Relaxed structures: P63mc InN(10-10) on R-3m NaErS2(0001)

4 cells of InN(10-10) on 6 of NaErS2(0001), with [1-21-3] along [1-100]; the film is strained by +2.6% and −4.3% in the plane and +1.1% along its normal. The learned potential PET-MAD placed the film on the substrate, for up to three pairs of terminations. DFT then relaxed up to 6 Å on each side of the interface, with the rest of the substrate held and the rest of the film rigid, and the same atoms of each slab alone.

The interface (18 Er, 64 In, 64 N, 18 Na and 36 S atoms), relaxed in r2SCAN+rVV10:
200
Lattice="-5.871 -3.3896 0 5.871 -10.1688 0 0 0 57.6" pbc="T T F"
Na 1.93 -10.185 7.078
Na -0.027 -6.795 7.078
Na -1.984 -3.406 7.078
S 1.949 -7.914 8.442
S -0.008 -4.524 8.442
S -1.965 -1.135 8.442
S 0.003 -11.295 8.496
S -1.954 -7.906 8.496
S -3.911 -4.516 8.496
Er -0.021 -9.051 10.03
Er 3.93 -9.032 9.975
Er -1.978 -5.661 10.03
Er 1.973 -5.642 9.975
Er -3.935 -2.272 10.03
Er 0.016 -2.252 9.975
S 1.975 -10.156 11.53
S 0.018 -6.767 11.53
S 3.894 -6.79 11.533
S -1.939 -3.377 11.53
S 1.937 -3.4 11.533
S -0.02 -0.011 11.533
Na 0 -11.299 13.313
Na -1.957 -7.909 13.313
Na 1.957 -7.909 13.313
Na -3.914 -4.52 13.313
Na 0 -4.519 13.313
Na -1.957 -1.13 13.313
S 0 -9.039 15.089
S 3.914 -9.039 15.089
S -1.957 -5.649 15.089
S 1.957 -5.649 15.089
S -3.914 -2.26 15.089
S 0 -2.26 15.089
Er 1.957 -10.169 16.586
Er 0 -6.779 16.586
Er 3.914 -6.779 16.586
Er -1.957 -3.39 16.586
Er 1.957 -3.39 16.586
Er 0 0 16.586
S 0 -11.299 18.083
S -1.957 -7.909 18.083
S 1.957 -7.909 18.083
S -3.914 -4.52 18.083
S 0 -4.519 18.083
S -1.957 -1.13 18.083
Na 0 -9.039 19.858
Na 3.914 -9.039 19.858
Na -1.957 -5.649 19.858
Na 1.957 -5.649 19.858
Na -3.914 -2.26 19.858
Na 0 -2.26 19.858
S 3.902 -6.77 21.617
S 1.989 -10.192 21.672
S 0.018 -6.76 21.652
S -5.861 -3.396 21.653
S -1.983 -3.353 21.672
S 1.959 -3.397 21.651
Er 0 -11.321 23.127
Er -1.951 -7.913 23.096
Er 1.98 -7.914 23.13
Er -3.936 -4.504 23.169
Er -0.019 -4.471 23.15
Er -1.924 -1.114 23.242
S -0.017 -9.094 24.498
S -1.945 -5.622 24.532
S 3.954 -8.95 24.578
S -0.008 -2.267 24.593
S 1.947 -5.666 24.877
S -3.902 -2.268 24.872
Na 2.03 -9.866 26.117
Na -0.385 -7.127 26.071
Na -3.879 -6.446 26.143
In -3.867 -2.966 27.58
In 2.071 -6.332 27.736
N 3.808 -9.912 27.788
N 1.02 -8.152 27.753
N -1.954 -6.529 27.809
N -4.794 -4.827 27.757
In -0.99 -11.555 27.855
In -0.972 -4.705 27.988
In -0.821 -1.211 28.625
N 0.978 -11.548 28.67
N -1.93 -9.859 28.748
N -2.006 -3.038 28.712
In -0.811 -8.005 28.832
N 1.019 -4.741 28.751
In 2.044 -9.639 28.909
In -3.761 -6.227 28.933
In 0.606 -12.246 30.757
In 3.542 -7.121 30.822
In 0.621 -5.44 30.826
In -2.33 -3.677 30.809
N -0.482 -0.557 30.754
N 2.461 -8.982 30.899
N -0.457 -7.314 30.855
N -3.374 -5.57 30.92
N -0.465 -10.72 31.864
In 3.584 -10.505 31.881
In 0.605 -8.83 31.922
In -2.301 -7.109 31.91
N 2.475 -5.596 31.887
N -0.468 -3.906 31.872
N -3.428 -2.193 31.88
In 0.604 -2.006 31.889
In -0.843 -11.342 33.916
N 3.938 -9.837 33.903
N 1.002 -8.142 33.903
N -1.933 -6.447 33.903
In 2.092 -6.258 33.916
N -4.869 -4.752 33.903
In -0.843 -4.563 33.916
In -3.779 -2.868 33.916
N 1.003 -11.531 34.995
N -1.933 -9.837 34.995
In 2.092 -9.647 34.984
In -0.844 -7.952 34.984
In -3.779 -6.257 34.984
N 1.003 -4.752 34.995
N -1.932 -3.057 34.995
In -0.844 -1.173 34.984
In 0.625 -12.19 37.015
N 2.47 -8.989 37.002
N -0.465 -7.295 37.002
In 3.56 -7.105 37.015
N -3.401 -5.6 37.002
In 0.625 -5.41 37.015
In -2.311 -3.716 37.015
N -0.465 -0.515 37.002
N -0.465 -10.684 38.094
In 3.56 -10.494 38.083
In 0.624 -8.8 38.083
In -2.311 -7.105 38.083
N 2.471 -5.6 38.094
N -0.465 -3.905 38.094
N -3.4 -2.21 38.094
In 0.624 -2.02 38.083
In -0.843 -11.342 40.114
N 3.938 -9.837 40.101
N 1.002 -8.142 40.101
N -1.933 -6.447 40.101
In 2.092 -6.258 40.114
N -4.869 -4.752 40.101
In -0.843 -4.563 40.114
In -3.779 -2.868 40.114
N 1.003 -11.531 41.193
N -1.933 -9.837 41.193
In 2.092 -9.647 41.182
In -0.844 -7.952 41.182
In -3.779 -6.257 41.182
N 1.003 -4.752 41.193
N -1.932 -3.057 41.193
In -0.844 -1.173 41.182
In 0.625 -12.19 43.213
N 2.47 -8.989 43.2
N -0.465 -7.295 43.2
In 3.56 -7.105 43.213
N -3.401 -5.6 43.2
In 0.625 -5.41 43.213
In -2.311 -3.716 43.213
N -0.465 -0.515 43.2
N -0.465 -10.684 44.292
In 3.56 -10.494 44.281
In 0.624 -8.8 44.281
In -2.311 -7.105 44.281
N 2.471 -5.6 44.292
N -0.465 -3.905 44.292
N -3.4 -2.21 44.292
In 0.624 -2.02 44.281
In -0.836 -11.326 46.324
N 3.945 -9.824 46.297
N 1.009 -8.129 46.297
N -1.926 -6.435 46.297
In 2.099 -6.242 46.324
N -4.862 -4.74 46.297
In -0.836 -4.547 46.324
In -3.772 -2.852 46.324
In 2.079 -9.667 47.314
In -0.857 -7.972 47.314
In -3.792 -6.277 47.314
In -0.857 -1.193 47.314
N 0.998 -11.537 47.407
N -1.937 -9.843 47.407
N 0.998 -4.758 47.407
N -1.937 -3.063 47.407
N 2.475 -8.978 49.397
N -0.46 -7.283 49.397
N -3.396 -5.589 49.397
N -0.46 -0.504 49.397
In 0.619 -12.192 49.498
In 3.554 -7.107 49.498
In 0.619 -5.412 49.498
In -2.317 -3.718 49.498
In 3.448 -10.682 50.163
In 0.513 -8.987 50.163
In -2.423 -7.293 50.163
In 0.513 -2.208 50.163
N -0.486 -10.716 50.494
N 2.449 -5.632 50.494
N -0.486 -3.937 50.494
N -3.422 -2.242 50.494

The strained slab of P63mc InN(10-10) alone (64 In and 64 N atoms), relaxed in r2SCAN+rVV10:
128
Lattice="-5.871 -3.3896 0 5.871 -10.1688 0 0 0 35.84" pbc="T T F"
N 3.925 -9.86 6.52
N 0.99 -8.165 6.52
N -1.946 -6.47 6.52
N -4.881 -4.775 6.52
In -0.942 -11.513 6.837
In 1.994 -6.428 6.837
In -0.942 -4.734 6.838
In -3.877 -3.039 6.837
In 2.096 -9.639 7.521
In -0.84 -7.944 7.521
In -3.775 -6.249 7.521
In -0.84 -1.165 7.521
N 1.017 -11.509 7.629
N -1.918 -9.814 7.629
N 1.017 -4.73 7.629
N -1.918 -3.035 7.629
N 2.473 -8.985 9.618
N -0.462 -7.29 9.618
N -3.398 -5.595 9.618
N -0.462 -0.511 9.618
In 0.618 -12.199 9.695
In 3.554 -7.114 9.695
In 0.618 -5.42 9.695
In -2.317 -3.725 9.695
N -0.453 -10.664 10.725
In 3.571 -10.473 10.693
In 0.635 -8.778 10.693
In -2.3 -7.083 10.693
N 2.483 -5.58 10.725
N -0.453 -3.885 10.725
N -3.388 -2.19 10.725
In 0.635 -1.999 10.693
In -0.839 -11.333 12.739
N 3.942 -9.827 12.727
N 1.006 -8.133 12.727
N -1.929 -6.438 12.727
In 2.096 -6.248 12.739
N -4.865 -4.743 12.727
In -0.839 -4.554 12.739
In -3.775 -2.859 12.739
N 1.007 -11.522 13.819
N -1.929 -9.827 13.819
In 2.096 -9.638 13.807
In -0.84 -7.943 13.807
In -3.775 -6.248 13.807
N 1.007 -4.743 13.819
N -1.929 -3.048 13.819
In -0.84 -1.164 13.807
In 0.628 -12.18 15.838
N 2.474 -8.98 15.826
N -0.462 -7.285 15.826
In 3.564 -7.096 15.838
N -3.397 -5.59 15.826
In 0.628 -5.401 15.838
In -2.307 -3.706 15.838
N -0.462 -0.506 15.826
N -0.461 -10.675 16.918
In 3.564 -10.485 16.906
In 0.628 -8.79 16.906
In -2.307 -7.095 16.906
N 2.475 -5.59 16.918
N -0.461 -3.895 16.918
N -3.396 -2.201 16.918
In 0.628 -2.011 16.906
In -0.839 -11.333 18.937
N 3.942 -9.827 18.925
N 1.006 -8.133 18.925
N -1.929 -6.438 18.925
In 2.096 -6.248 18.937
N -4.865 -4.743 18.925
In -0.839 -4.554 18.937
In -3.775 -2.859 18.937
N 1.007 -11.522 20.017
N -1.929 -9.827 20.017
In 2.096 -9.638 20.005
In -0.84 -7.943 20.005
In -3.775 -6.248 20.005
N 1.007 -4.743 20.017
N -1.929 -3.048 20.017
In -0.84 -1.164 20.005
In 0.628 -12.18 22.036
N 2.474 -8.98 22.024
N -0.462 -7.285 22.024
In 3.564 -7.096 22.036
N -3.397 -5.59 22.024
In 0.628 -5.401 22.036
In -2.307 -3.706 22.036
N -0.462 -0.506 22.024
N -0.461 -10.675 23.116
In 3.564 -10.485 23.104
In 0.628 -8.79 23.104
In -2.307 -7.095 23.104
N 2.475 -5.59 23.116
N -0.461 -3.895 23.116
N -3.396 -2.201 23.116
In 0.628 -2.011 23.104
In -0.833 -11.317 25.148
N 3.949 -9.815 25.121
N 1.013 -8.12 25.121
N -1.923 -6.425 25.121
In 2.103 -6.232 25.148
N -4.858 -4.73 25.121
In -0.833 -4.538 25.148
In -3.768 -2.843 25.148
In 2.083 -9.658 26.137
In -0.853 -7.963 26.137
In -3.788 -6.268 26.137
In -0.853 -1.184 26.137
N 1.002 -11.528 26.23
N -1.933 -9.833 26.23
N 1.002 -4.749 26.23
N -1.933 -3.054 26.23
N 2.479 -8.969 28.22
N -0.457 -7.274 28.22
N -3.392 -5.579 28.22
N -0.457 -0.495 28.22
In 0.623 -12.182 28.322
In 3.558 -7.098 28.322
In 0.623 -5.403 28.322
In -2.313 -3.708 28.322
In 3.452 -10.673 28.986
In 0.517 -8.978 28.986
In -2.419 -7.283 28.986
In 0.517 -2.199 28.986
N -0.482 -10.707 29.318
N 2.453 -5.622 29.318
N -0.482 -3.927 29.318
N -3.418 -2.233 29.318
